Relaxed structures from a DFT study of self-trapped holes (a peroxide at charge +2) in amorphous Ga-Zn oxide (Ga:Zn = 5:1)

They can include metastable forms and reference structures, such as a clean host or a free molecule. Learned potentials proposed many of the starting structures, and made any amorphous part.

A periodic cell (Ga60O102Zn12, charge +2), relaxed in r2SCAN:
174
Lattice="12.803 0 0 0 12.803 0 0 0 12.803" pbc="T T T"
O 0.364 2.094 0.108
Zn 11.82 10.641 0.065
Ga 9.424 3.066 0.244
Ga 2.369 9.941 0.191
O 10.054 1.375 0.393
Ga 3.851 7.19 0.471
O 5.413 0.188 0.614
O 7.583 6.299 0.608
O 9.085 11.697 0.594
Ga 2.104 2.17 0.744
O 10.9 4.202 0.655
O 10.482 9.263 0.834
O 12.656 7.227 0.892
Ga 6.846 7.956 0.949
Ga 7.233 12.435 0.904
O 5.455 4.179 1.135
Ga 5.895 2.067 1.237
O 3.91 10.466 1.209
O 2.284 0.333 1.272
O 11.951 12.227 1.267
Ga 3.95 12.309 1.435
O 1.117 10.489 1.471
O 8.25 3.609 1.608
Zn 1.109 5.808 1.564
Ga 8.759 10.064 1.633
Ga 6.989 4.996 1.738
O 5.149 7.94 1.743
Ga 10.199 12.648 1.794
O 2.996 6.145 1.865
Ga 11.443 8.074 1.94
O 7.426 1.204 2.016
O 2.049 3.299 2.203
O 7.076 11.119 2.21
Ga 0.789 12.337 2.208
Ga 10.878 4.934 2.345
O 4.505 2.051 2.402
Zn 3.861 4.119 2.381
O 8.031 8.518 2.389
O 10.293 6.721 2.644
Ga 4.487 9.393 2.744
O 12.617 5.065 2.804
O 9.845 10.986 2.905
Ga 8.692 2.343 3.01
Ga 1.207 9.581 3.116
O 10.045 1.023 3.186
O 0.202 1.11 3.164
O 7.189 5.951 3.305
O 2.815 8.664 3.276
O 4.148 12.278 3.322
Ga 8.678 7.143 3.401
O 12.437 8.666 3.392
O 10.04 3.84 3.506
Ga 1.397 2.453 3.709
Ga 3.183 6.744 3.692
O 4.813 11.054 3.823
O 1.153 11.334 3.832
O 4.361 5.268 3.906
Ga 6.683 11.697 3.896
Ga 4.624 1.366 4.111
O 5.461 8.633 4.345
Ga 11.45 0.923 4.443
O 1.63 6.133 4.535
Ga 0.122 5.108 4.596
O 2.966 2.152 4.654
Ga 6.32 6.955 4.66
Ga 9.78 10.739 4.702
O 6.176 0.42 4.807
O 8.256 2.616 4.803
O 5.5 2.819 4.987
O 0.572 3.401 5.071
O 8.091 7.456 5.128
O 7.932 11.071 5.128
Ga 9.8 3.544 5.317
Zn 11.951 8.12 5.276
O 10.783 12.123 5.384
Ga 1.467 12.237 5.386
Ga 4.76 4.412 5.5
O 10.342 9.184 5.503
O 3.567 7.349 5.593
O 0.11 0.661 5.682
O 11.004 2.233 5.715
O 11.952 6.13 5.757
O 3.095 0.019 5.856
Ga 6.918 1.957 5.889
Ga 4.439 8.932 5.908
O 5.832 5.842 6.059
Ga 1.869 6.962 6.155
O 0.861 8.502 6.154
Zn 9.104 8.146 6.533
Ga 3.113 2.067 6.551
Ga 12.701 2.396 6.617
O 9.686 4.846 6.554
O 3.31 10.16 6.652
O 0.7 11.316 6.846
Ga 7.392 11.768 6.769
O 3.622 3.897 6.855
Ga 11.798 12.126 6.924
O 7.906 0.682 7.047
O 5.671 8.494 7.242
Ga 1.599 9.788 7.226
O 5.663 11.28 7.234
Ga 4.028 12.097 7.221
O 6.714 3.171 7.375
Ga 11.339 5.328 7.432
O 4.519 1.253 7.53
O 1.55 1.849 7.516
Ga 5.748 6.678 7.703
O 12.359 3.804 7.799
Zn 8.22 4.383 7.797
O 1.891 6.283 7.818
O 7.915 10.459 7.993
O 12.075 0.685 8.238
O 7.421 6.118 8.266
O 10.922 11.058 8.276
O 11.976 6.948 8.38
Zn 3.183 4.888 8.452
O 9.487 8.236 8.458
Ga 6.131 9.857 8.499
Ga 5.56 2.381 8.579
O 9.217 2.861 8.709
O 2.883 12.002 8.716
Ga 1.276 0.378 8.763
Ga 8.413 1.242 8.778
Ga 0.878 7.287 8.935
O 1.357 9.121 8.949
Ga 9.487 10.117 8.877
O 4.505 6.315 8.992
O 10.24 5.309 9.136
Zn 0.486 3.178 9.414
Ga 8.03 7.408 9.361
O 6.73 1.289 9.541
Ga 11.349 12.374 9.624
O 6.609 8.443 9.712
O 9.47 0.118 9.774
Ga 10.713 6.976 9.771
O 0.385 11.847 9.768
O 4.585 3.205 9.926
O 2.098 4.171 9.902
Ga 10.144 3.695 10.029
O 5.378 10.666 10.044
O 1.522 1.566 10.162
Ga 1.162 10.348 10.338
Ga 3.885 11.699 10.271
Ga 3.163 2.192 10.586
Ga 5.109 6.55 10.711
O 1.157 6.84 10.692
O 9.252 10.231 10.687
O 4.288 0.581 10.83
O 11.783 3.279 10.751
O 8.963 7.024 10.868
O 6.24 5.151 11.081
Ga 6.085 0.885 11.228
O 11.381 7.887 11.163
Ga 2.063 5.317 11.295
O 2.691 10.787 11.334
Zn 6.259 9.497 11.377
Ga 9.156 11.98 11.424
O 8.976 3.824 11.464
O 11.132 12.1 11.501
Zn 8.032 5.494 11.685
O 7.372 12.5 11.816
Ga 5.079 3.925 11.907
O 3.783 5.669 11.895
Zn 9.594 8.67 11.888
O 0.387 9.69 11.865
Ga 0.272 7.82 12.02
O 5.231 7.851 12.005
O 6.214 2.43 12.238
O 3.343 2.85 12.334
Zn 11.846 0.81 12.517
Ga 12.381 3.696 12.456
O 0.947 4.862 12.648
O 2.358 8.142 12.795
O 7.638 9.307 12.759

A periodic cell (Ga60O102Zn12, charge +2), relaxed in HSE06:
174
Lattice="12.803 0 0 0 12.803 0 0 0 12.803" pbc="T T T"
O 2.357 8.154 -0.001
O 0.371 2.099 0.103
Zn 11.812 10.652 0.057
Ga 2.373 9.947 0.192
Ga 9.43 3.078 0.259
O 10.056 1.388 0.405
Ga 3.848 7.201 0.466
O 5.423 0.178 0.632
O 7.563 6.3 0.61
O 9.096 11.703 0.59
Ga 2.102 2.167 0.749
O 10.912 4.197 0.673
O 10.481 9.265 0.837
O 12.651 7.237 0.886
Ga 7.246 12.443 0.905
Ga 6.862 7.964 0.972
O 5.463 4.162 1.142
Ga 5.899 2.056 1.242
O 3.901 10.476 1.215
O 2.29 0.335 1.281
O 11.955 12.236 1.265
Ga 3.955 12.315 1.448
O 1.12 10.497 1.464
O 8.255 3.613 1.619
Zn 1.107 5.822 1.559
Ga 8.772 10.075 1.633
Ga 6.989 4.992 1.739
O 5.152 7.968 1.719
Ga 10.205 12.656 1.792
O 3 6.162 1.87
Ga 11.439 8.074 1.937
O 7.438 1.212 2.01
O 2.058 3.286 2.209
O 7.106 11.134 2.213
Ga 0.792 12.339 2.206
O 4.518 2.039 2.409
Zn 3.867 4.116 2.384
Ga 10.884 4.936 2.357
O 8.049 8.527 2.391
O 10.288 6.722 2.639
Ga 4.479 9.394 2.742
O 12.618 5.08 2.814
O 9.852 10.999 2.902
Ga 8.699 2.343 3.014
Ga 1.208 9.588 3.103
O 10.058 1.031 3.183
O 0.214 1.106 3.174
O 7.178 5.968 3.294
O 2.812 8.672 3.276
O 4.164 12.256 3.329
Ga 8.675 7.143 3.398
O 12.442 8.67 3.378
O 10.037 3.85 3.513
Ga 1.41 2.445 3.714
Ga 3.178 6.744 3.696
O 4.833 11.064 3.797
O 1.157 11.335 3.823
O 4.34 5.259 3.915
Ga 6.696 11.703 3.893
Ga 4.636 1.368 4.114
O 5.451 8.62 4.344
Ga 11.458 0.925 4.444
O 1.624 6.146 4.542
Ga 0.131 5.108 4.601
O 2.974 2.13 4.66
Ga 6.324 6.959 4.667
Ga 9.788 10.755 4.697
O 6.184 0.426 4.796
O 8.265 2.61 4.806
O 5.505 2.82 4.995
O 0.587 3.402 5.065
O 8.096 7.445 5.123
O 7.941 11.086 5.128
Ga 9.806 3.538 5.317
Zn 11.959 8.124 5.265
O 10.789 12.13 5.386
Ga 1.462 12.234 5.382
Ga 4.757 4.409 5.503
O 10.344 9.193 5.481
O 3.557 7.355 5.585
O 0.112 0.659 5.682
O 11.023 2.241 5.703
O 11.949 6.121 5.756
O 3.087 0.003 5.86
Ga 6.923 1.96 5.891
Ga 4.436 8.925 5.91
O 5.817 5.85 6.058
Ga 1.866 6.975 6.155
O 0.855 8.504 6.168
Zn 9.109 8.169 6.516
Ga 3.115 2.06 6.553
Ga 12.714 2.399 6.609
O 9.694 4.823 6.565
O 3.31 10.148 6.659
O 0.693 11.307 6.831
Ga 7.389 11.772 6.768
O 3.623 3.888 6.853
Ga 11.802 12.128 6.925
O 7.897 0.682 7.053
O 5.665 8.492 7.243
Ga 1.597 9.791 7.229
O 5.662 11.282 7.232
Ga 4.024 12.091 7.22
O 6.714 3.158 7.382
Ga 11.344 5.319 7.434
O 4.516 1.245 7.525
O 1.551 1.836 7.507
Ga 5.748 6.68 7.706
O 12.369 3.8 7.792
Zn 8.22 4.378 7.805
O 1.892 6.307 7.817
O 7.914 10.465 7.986
O 12.079 0.676 8.24
O 7.414 6.117 8.27
O 10.915 11.061 8.271
Zn 3.164 4.893 8.439
O 11.976 6.938 8.388
O 9.485 8.244 8.448
Ga 6.132 9.862 8.493
Ga 5.556 2.368 8.577
O 9.201 2.86 8.743
O 2.885 12.007 8.717
Ga 1.274 0.378 8.762
Ga 8.407 1.24 8.782
Ga 0.873 7.294 8.937
O 1.347 9.127 8.948
Ga 9.482 10.122 8.874
O 4.509 6.302 8.989
O 10.252 5.302 9.141
Ga 8.033 7.414 9.344
Zn 0.486 3.184 9.421
O 6.725 1.282 9.542
Ga 11.346 12.369 9.617
O 6.629 8.459 9.691
O 9.466 0.111 9.765
Ga 10.708 6.97 9.769
O 0.385 11.844 9.76
O 4.578 3.173 9.93
O 2.085 4.196 9.896
Ga 10.14 3.7 10.046
O 5.366 10.652 10.037
O 1.535 1.569 10.15
Ga 1.154 10.347 10.339
Ga 3.881 11.682 10.268
Ga 3.177 2.154 10.598
Ga 5.077 6.512 10.716
O 1.15 6.855 10.696
O 9.263 10.237 10.681
O 4.294 0.554 10.845
O 11.78 3.287 10.761
O 8.954 7.019 10.85
O 6.217 5.133 11.096
Ga 6.089 0.878 11.228
O 11.363 7.873 11.166
Ga 2.048 5.326 11.292
O 2.681 10.783 11.331
Zn 6.237 9.458 11.369
Ga 9.158 11.98 11.417
O 8.988 3.842 11.485
O 11.13 12.116 11.492
Zn 8.013 5.501 11.681
O 7.384 12.513 11.823
Ga 5.068 3.903 11.916
O 3.763 5.658 11.904
Zn 9.579 8.668 11.882
O 0.369 9.689 11.855
Ga 0.251 7.827 12.015
O 5.199 7.835 11.974
O 6.201 2.415 12.243
O 3.342 2.833 12.335
Zn 11.839 0.821 12.524
Ga 12.383 3.699 12.462
O 0.94 4.869 12.646
O 7.634 9.296 12.757

A periodic cell (Ga60O102Zn12, charge +1, net moment 1 μB), relaxed in r2SCAN:
174
Lattice="12.803 0 0 0 12.803 0 0 0 12.803" pbc="T T T"
O 2.41 8.144 0.03
O 0.377 2.095 0.076
Zn 11.819 10.63 0.081
Ga 2.373 9.94 0.224
Ga 9.524 3.106 0.252
O 10.078 1.391 0.395
Ga 3.913 7.197 0.405
O 5.383 0.23 0.566
O 7.584 6.3 0.561
O 9.06 11.715 0.617
Ga 2.105 2.146 0.725
O 11.008 4.211 0.73
O 10.462 9.271 0.828
O 12.632 7.272 0.875
Ga 6.84 7.963 0.87
Ga 7.194 12.429 0.938
O 5.47 4.155 1.086
Ga 5.914 2.07 1.192
O 2.3 0.336 1.317
O 3.854 10.509 1.335
O 11.951 12.237 1.282
Zn 1.161 5.935 1.524
O 1.069 10.475 1.457
Ga 3.99 12.349 1.535
O 8.296 3.58 1.57
Ga 7.039 4.949 1.649
O 5.153 7.995 1.663
Ga 8.711 10.082 1.663
O 3.093 6.087 1.832
Ga 10.194 12.624 1.814
O 7.402 1.217 2.022
Ga 11.419 8.107 1.96
O 2.058 3.278 2.188
O 7.021 11.106 2.221
Ga 0.788 12.342 2.212
Zn 3.858 4.093 2.295
O 8.005 8.488 2.345
O 4.538 2.132 2.419
Ga 11.011 4.968 2.422
O 10.302 6.725 2.646
Ga 4.434 9.331 2.762
O 12.751 5.244 2.881
O 9.858 10.967 2.901
Ga 8.701 2.339 2.991
Ga 1.188 9.573 3.116
O 10.04 1.015 3.19
O 0.201 1.125 3.17
O 4.634 12.516 3.248
O 7.3 5.772 3.256
O 2.751 8.616 3.281
Ga 8.654 7.12 3.36
O 12.417 8.677 3.42
O 10.114 3.832 3.49
Ga 3.413 6.701 3.609
Ga 1.391 2.466 3.717
O 1.212 11.346 3.811
O 4.411 5.072 3.889
Ga 6.399 11.577 3.926
Ga 4.589 1.319 4.179
O 4.924 7.712 4.264
O 5.125 10.202 4.264
Ga 11.435 0.913 4.456
Ga 6.323 6.561 4.634
O 2.965 2.218 4.666
Ga 0.351 5.233 4.664
O 1.968 6.16 4.7
Ga 9.721 10.741 4.706
O 8.255 2.663 4.772
O 5.516 2.679 5.03
O 6.264 0.257 5.118
O 0.581 3.455 5.063
O 7.973 7.401 5.051
O 7.898 11 5.079
Ga 9.813 3.576 5.295
Zn 11.964 8.147 5.354
O 10.794 12.098 5.377
Ga 1.452 12.236 5.389
Ga 4.718 4.253 5.522
O 10.287 9.154 5.481
O 0.106 0.673 5.682
O 10.995 2.242 5.71
O 12.004 6.15 5.736
O 3.087 0.069 5.817
Ga 4.603 9.063 5.794
Ga 7.001 1.916 5.916
O 5.82 5.622 6.111
O 0.956 8.478 6.162
Ga 2.088 7.015 6.319
Zn 8.873 8.266 6.449
O 9.66 4.874 6.532
Ga 3.056 2.057 6.582
Ga 12.68 2.436 6.597
O 3.793 7.527 6.584
O 3.351 10.247 6.604
Ga 7.319 11.897 6.614
O 0.69 11.285 6.82
O 3.564 3.869 6.889
Ga 11.786 12.103 6.936
O 5.999 8.646 7.026
O 8.055 0.717 7.057
Ga 1.683 9.796 7.217
Ga 3.982 12.094 7.207
O 5.651 11.397 7.3
O 6.705 3.126 7.381
Ga 11.32 5.378 7.396
O 1.488 1.868 7.53
Ga 5.47 6.848 7.518
O 4.412 1.254 7.616
O 12.303 3.825 7.793
Zn 8.123 4.471 7.768
O 1.698 6.13 7.855
O 7.922 10.63 7.943
O 7.22 6.173 8.18
O 12.066 0.655 8.255
O 11.892 7.054 8.326
O 10.928 11.047 8.297
O 9.374 8.287 8.387
Ga 6.184 9.971 8.439
Zn 3.17 4.913 8.473
Ga 5.55 2.349 8.583
O 9.155 2.934 8.739
O 2.82 11.987 8.711
Ga 1.231 0.379 8.784
Ga 8.43 1.272 8.797
Ga 9.429 10.164 8.834
Ga 0.802 7.297 8.913
O 1.373 9.113 8.937
O 4.449 6.359 8.995
O 10.208 5.364 9.09
Ga 7.892 7.434 9.239
Zn 0.489 3.215 9.38
O 6.725 1.257 9.538
O 6.546 8.545 9.644
Ga 10.578 7.072 9.671
Ga 11.338 12.352 9.652
O 9.502 0.192 9.835
O 0.376 11.84 9.815
O 4.589 3.211 9.936
O 2.11 4.16 9.942
Ga 10.159 3.758 10
O 5.376 10.739 10.039
O 1.496 1.583 10.161
Ga 1.169 10.328 10.338
Ga 3.854 11.713 10.26
Ga 3.136 2.213 10.576
O 11.807 3.368 10.736
Ga 5.137 6.542 10.66
O 1.069 6.85 10.688
O 9.213 10.276 10.652
O 4.254 0.601 10.806
O 8.847 7.089 10.76
O 6.258 5.139 11.049
O 11.255 7.903 11.123
Ga 6.061 0.843 11.223
Ga 2.059 5.373 11.282
Zn 6.272 9.551 11.322
O 2.688 10.777 11.355
Ga 9.141 12 11.441
O 9.071 3.908 11.496
O 11.125 12.075 11.535
Zn 8.051 5.529 11.621
Ga 5.101 3.888 11.819
O 0.363 9.658 11.844
O 7.351 12.478 11.838
O 3.793 5.695 11.858
Zn 9.506 8.713 11.859
Ga 0.112 7.817 11.965
O 5.314 7.833 11.963
O 6.242 2.42 12.192
O 3.355 2.835 12.339
Ga 12.429 3.724 12.442
Zn 11.845 0.804 12.528
O 0.993 4.891 12.669
O 7.641 9.332 12.723

A periodic cell (Ga60O102Zn12, charge +1, net moment 1 μB), relaxed in HSE06:
174
Lattice="12.803 0 0 0 12.803 0 0 0 12.803" pbc="T T T"
O 2.405 8.18 0.015
O 0.38 2.115 0.061
Zn 11.796 10.644 0.068
Ga 2.386 9.965 0.226
Ga 9.524 3.116 0.272
O 10.078 1.404 0.407
Ga 3.895 7.235 0.409
O 5.412 0.185 0.519
O 7.494 6.26 0.584
O 9.079 11.705 0.604
Ga 2.095 2.141 0.725
O 11.009 4.21 0.749
O 10.459 9.268 0.832
O 12.627 7.298 0.87
Ga 6.839 7.958 0.892
Ga 7.218 12.413 0.922
Ga 5.912 2.026 1.23
O 5.47 4.008 1.215
O 2.287 0.325 1.268
O 3.846 10.532 1.335
O 11.95 12.247 1.267
O 1.065 10.483 1.442
Zn 1.151 5.975 1.523
Ga 3.99 12.377 1.493
O 8.305 3.574 1.597
O 5.145 8.045 1.645
Ga 7.015 4.905 1.694
Ga 8.729 10.075 1.658
O 3.083 6.146 1.846
Ga 10.196 12.626 1.805
O 7.428 1.196 2.004
Ga 11.416 8.111 1.965
O 2.106 3.234 2.203
O 7.053 11.103 2.218
Ga 0.788 12.346 2.189
Zn 3.812 4.173 2.308
O 8.026 8.475 2.334
Ga 11.017 4.965 2.44
O 4.531 1.846 2.473
O 10.305 6.722 2.649
Ga 4.436 9.36 2.774
O 12.756 5.254 2.886
O 9.867 10.971 2.893
Ga 8.709 2.317 2.992
O 0.212 1.135 3.148
Ga 1.192 9.592 3.102
O 10.057 1.01 3.187
O 4.652 12.516 3.195
O 7.294 5.774 3.273
O 2.756 8.654 3.299
Ga 8.655 7.108 3.357
O 12.425 8.69 3.411
O 10.12 3.828 3.502
Ga 3.416 6.727 3.627
Ga 1.39 2.47 3.73
O 1.213 11.367 3.789
O 4.379 5.077 3.914
Ga 6.431 11.549 3.925
O 4.931 7.712 4.25
O 5.152 10.206 4.27
Ga 11.467 0.914 4.438
Ga 4.518 1.173 4.358
Ga 6.331 6.587 4.646
O 2.926 2.207 4.724
Ga 0.355 5.257 4.668
O 1.957 6.202 4.705
Ga 9.751 10.759 4.697
O 8.249 2.646 4.766
O 7.988 7.411 5.045
O 6.237 0.231 5.117
O 5.465 2.638 5.059
O 0.572 3.477 5.053
O 7.933 11.035 5.079
Ga 9.814 3.548 5.296
Zn 11.979 8.161 5.353
O 10.848 12.099 5.357
Ga 1.505 12.268 5.353
Ga 4.745 4.259 5.521
O 10.303 9.179 5.484
O 0.155 0.693 5.647
O 11.01 2.225 5.699
O 11.999 6.159 5.74
O 3.215 12.797 5.679
Ga 4.626 9.067 5.783
Ga 6.985 1.914 5.907
O 5.839 5.63 6.11
O 0.965 8.505 6.179
Ga 2.102 7.049 6.322
Zn 8.879 8.303 6.438
O 9.669 4.836 6.538
Ga 3.053 2.167 6.619
Ga 12.687 2.44 6.583
O 3.812 7.531 6.576
O 3.385 10.239 6.637
Ga 7.332 11.895 6.619
O 0.75 11.328 6.797
O 3.578 3.937 6.9
Ga 11.825 12.096 6.918
O 6.006 8.65 7.029
O 8.034 0.726 7.054
Ga 1.705 9.82 7.221
Ga 3.997 12.096 7.183
O 5.673 11.425 7.331
O 6.696 3.112 7.383
Ga 11.321 5.37 7.394
O 1.494 1.855 7.507
Ga 5.471 6.854 7.523
O 4.384 1.273 7.585
O 12.318 3.824 7.782
Zn 8.115 4.467 7.772
O 1.696 6.176 7.855
O 7.943 10.619 7.925
O 12.08 0.649 8.225
O 7.206 6.167 8.201
O 11.884 7.044 8.337
O 10.944 11.046 8.271
O 9.377 8.282 8.389
Ga 6.194 9.981 8.44
Zn 3.147 4.964 8.487
Ga 5.545 2.328 8.581
O 2.832 12.016 8.683
Ga 1.234 0.382 8.766
Ga 8.413 1.27 8.797
O 9.125 2.934 8.78
Ga 9.447 10.161 8.823
Ga 0.786 7.323 8.913
O 1.359 9.135 8.932
O 4.459 6.369 9.008
O 10.212 5.352 9.088
Ga 7.889 7.438 9.234
Zn 0.475 3.238 9.397
O 6.709 1.242 9.543
O 6.583 8.581 9.633
Ga 11.339 12.355 9.623
Ga 10.563 7.058 9.668
O 9.499 0.174 9.796
O 0.377 11.846 9.789
O 4.572 3.174 9.934
O 2.094 4.193 9.946
Ga 10.137 3.768 10.022
O 5.354 10.725 10.039
O 1.492 1.596 10.132
Ga 3.841 11.699 10.24
Ga 1.146 10.335 10.34
Ga 3.134 2.174 10.578
O 9.252 10.275 10.639
O 11.791 3.387 10.748
Ga 5.093 6.493 10.693
O 1.051 6.874 10.688
O 4.248 0.578 10.802
O 8.822 7.063 10.755
O 6.207 5.096 11.096
O 11.221 7.869 11.133
Ga 6.056 0.814 11.238
Ga 2.034 5.396 11.289
Zn 6.24 9.516 11.322
O 2.663 10.791 11.345
Ga 9.156 11.996 11.417
O 9.067 3.923 11.524
O 11.128 12.107 11.507
Zn 8.007 5.525 11.641
Ga 5.081 3.81 11.808
Zn 9.484 8.701 11.849
O 0.312 9.666 11.816
O 7.383 12.478 11.824
O 3.755 5.706 11.889
O 5.294 7.818 11.947
Ga 0.081 7.832 11.957
O 6.226 2.386 12.213
O 3.354 2.817 12.331
Zn 11.836 0.824 12.529
Ga 12.421 3.74 12.451
O 0.979 4.907 12.677
O 7.638 9.305 12.717

A periodic cell (Ga60O102Zn12, charge +1, net moment 1 μB), relaxed in HSE06:
174
Lattice="12.803 0 0 0 12.803 0 0 0 12.803" pbc="T T T"
O 7.665 9.254 0.03
Zn 11.797 10.655 0.049
O 0.364 2.131 0.069
O 2.406 8.171 0.107
Ga 2.395 9.961 0.232
Ga 9.528 3.157 0.299
O 10.104 1.442 0.414
Ga 3.936 7.242 0.401
O 5.387 0.238 0.556
O 7.448 6.261 0.622
O 9.06 11.755 0.574
Ga 2.082 2.146 0.723
O 10.99 4.267 0.787
O 10.48 9.293 0.832
O 12.616 7.281 0.87
Ga 7.197 12.454 0.928
Ga 5.928 2.094 1.218
Ga 7.01 7.935 1.172
O 11.957 12.268 1.235
O 2.296 0.342 1.307
O 5.497 4.028 1.258
O 1.084 10.507 1.443
O 3.857 10.536 1.36
Zn 1.156 5.995 1.544
Ga 3.994 12.375 1.53
O 8.305 3.579 1.619
O 5.216 8.056 1.632
Ga 8.762 10.121 1.618
Ga 10.202 12.706 1.75
Ga 7.047 4.94 1.808
O 3.11 6.146 1.854
O 7.407 1.228 2.011
Ga 11.439 8.132 1.967
O 2.086 3.239 2.204
O 7.046 11.136 2.221
Ga 0.778 12.354 2.185
Zn 3.799 4.193 2.27
O 4.493 1.921 2.445
Ga 10.972 5.032 2.491
O 8.153 8.579 2.524
O 10.345 6.803 2.766
Ga 4.45 9.324 2.766
O 9.859 11.076 2.832
O 12.748 5.245 2.892
Ga 8.707 2.342 3.006
Ga 1.241 9.613 3.094
O 10.032 1.017 3.196
O 0.168 1.124 3.157
O 4.68 12.553 3.237
O 7.365 5.778 3.345
O 2.782 8.655 3.332
O 12.498 8.696 3.385
O 10.148 3.81 3.525
Ga 1.31 2.492 3.708
Ga 3.42 6.682 3.652
Ga 9.033 7.613 3.843
O 1.238 11.384 3.789
O 4.332 5.005 3.933
Ga 6.357 11.561 3.886
Ga 4.368 1.215 4.301
O 4.923 7.666 4.252
O 5.172 10.161 4.274
Ga 11.426 0.88 4.443
Ga 6.362 6.54 4.61
Ga 9.772 10.686 4.586
O 2.831 2.208 4.722
Ga 0.337 5.233 4.673
O 1.939 6.186 4.712
O 8.223 2.658 4.774
O 10.137 8.878 4.88
O 5.412 2.52 5.095
O 0.5 3.452 5.065
O 6.427 0.114 5.167
O 7.854 7.479 5.222
O 7.951 10.792 5.159
Ga 9.806 3.537 5.308
Zn 11.964 8.078 5.252
O 10.836 11.983 5.348
Ga 1.494 12.264 5.366
Ga 4.749 4.207 5.529
O 3.212 0.007 5.693
O 0.097 0.643 5.658
O 10.956 2.166 5.728
O 11.985 6.135 5.743
Ga 4.548 9.039 5.75
Ga 6.996 1.882 5.913
O 5.811 5.604 6.096
O 0.925 8.49 6.178
Zn 7.821 9.056 6.239
Ga 2.071 7.034 6.328
Ga 3.026 2.132 6.627
Ga 12.633 2.406 6.609
O 9.665 4.808 6.557
O 3.786 7.532 6.582
O 3.366 10.246 6.624
Ga 7.322 11.919 6.599
O 0.745 11.317 6.811
O 3.575 3.889 6.906
Ga 11.812 12.084 6.917
O 5.962 8.69 7.024
O 8.065 0.714 7.092
Ga 1.685 9.798 7.22
Ga 3.994 12.096 7.209
O 6.68 3.103 7.361
Ga 11.297 5.369 7.418
O 5.688 11.448 7.415
O 1.462 1.804 7.493
Ga 5.463 6.809 7.508
O 4.361 1.254 7.608
O 12.289 3.801 7.801
Zn 8.097 4.492 7.769
O 7.953 10.452 7.811
O 1.708 6.145 7.857
O 12.05 0.638 8.227
O 7.162 6.172 8.23
O 10.9 11.04 8.261
O 11.931 6.992 8.364
Zn 3.135 4.915 8.495
Ga 6.15 10.008 8.534
Ga 5.523 2.338 8.572
O 9.473 8.26 8.553
O 2.831 11.992 8.705
Ga 1.218 0.359 8.775
Ga 8.402 1.303 8.825
O 9.094 2.968 8.813
Ga 9.453 10.088 8.849
Ga 0.819 7.288 8.938
O 1.375 9.113 8.935
O 4.423 6.351 8.976
O 10.181 5.381 9.102
Ga 7.933 7.429 9.232
Zn 0.423 3.233 9.432
O 6.685 1.26 9.541
O 6.616 8.589 9.638
Ga 11.308 12.342 9.614
Ga 10.573 7.099 9.659
O 9.474 0.18 9.803
O 0.355 11.813 9.768
O 4.536 3.189 9.912
O 2.062 4.172 9.962
O 1.462 1.583 10.133
Ga 10.102 3.815 10.056
O 5.363 10.719 10.122
Ga 1.149 10.32 10.339
Ga 3.843 11.7 10.272
Ga 3.102 2.187 10.575
Ga 5.067 6.494 10.652
O 1.093 6.875 10.719
O 9.183 10.293 10.656
O 4.225 0.592 10.808
O 11.758 3.415 10.79
O 8.781 7.057 10.816
O 6.195 5.115 11.064
Ga 6.027 0.852 11.238
O 11.223 7.869 11.152
Ga 2.036 5.368 11.316
Zn 6.255 9.419 11.401
O 2.656 10.79 11.357
Ga 9.119 12.012 11.413
O 11.115 12.111 11.493
O 9.035 3.938 11.556
Zn 7.966 5.544 11.685
Ga 5.044 3.862 11.791
O 5.132 7.859 11.841
Zn 9.468 8.679 11.847
O 0.326 9.657 11.825
O 7.346 12.519 11.832
O 3.771 5.64 11.897
Ga 0.076 7.823 11.964
O 6.185 2.431 12.196
O 3.328 2.822 12.329
Zn 11.846 0.834 12.482
Ga 12.397 3.769 12.496
O 0.98 4.907 12.708
